Computed properties of MgCdHf2Bi2 (Cmcm)

MgCdHf2Bi2 was built from MgHfBi (I4/mmm; itself a constructed crystal) by replacing 50% of the Mg by Cd in an ordered pattern.

The geometry is from r2SCAN (VASP, 450 eV cutoff) under symmetry constraints. Values from PBEsol (VASP) and the machine-learned potential PET-OMat-S follow a separate relaxation.

Computing times, on virtual CPUs of a shared Intel Xeon server
Method | k-points | One run
r2SCAN (VASP) | 5×6×6 | not given
r2SCAN (GPAW) | 5×6×6 | 6.9 min on 8 CPUs
PBEsol (VASP) | 5×6×6 | not given
LAK (VASP) | 5×6×6 | not given
PET-OMat-S | n/a | under 1 s on 1 CPU
One run is the wall time to compute the 12-atom cell from scratch, at fixed geometry with those k-points, plus any analysis of its bands, orbitals and charges, which differs between methods.

The density of states is a broadened average over interpolated bands, and can be 20% or more from the value at the Fermi level itself. The k-mesh alone can make changes of about 3% in the density of states, so its trend here is hardly resolved.

Property | r2SCAN | PBEsol | PET-OMat-S
Formation energy (eV/atom) | −0.204 | −0.194 | −0.137
Volume per atom (Å³) | 24.46 | 23.85 | 25.16
Bulk modulus (GPa) | n/a | n/a | 62
Density of states within 0.4 eV of E_F (states/eV per atom) | 0.44 | 0.47 | n/a

It has no band gap in r2SCAN, and the states at the Fermi level are mainly Hf d.

At 0 K, PET-OMat-S finds no imaginary vibration in a supercell of 48 atoms. Its r2SCAN energy of mixing from MgHfBi and CdHfBi in the I4/mmm structure is +4 meV/atom.

{"space_group": "Cmcm (No. 63)", "abc_angstrom": [6.291, 14.885, 6.269], "angles": [90, 90, 90], "sites": [["Cd", "4c", 0, 0.6065, 0.25], ["Mg", "4c", 0, 0.0982, 0.75], ["Hf", "8d", 0.25, 0.25, 0], ["Bi", "4c", 0, 0.3993, 0.25], ["Bi", "4c", 0, 0.1017, 0.25]]}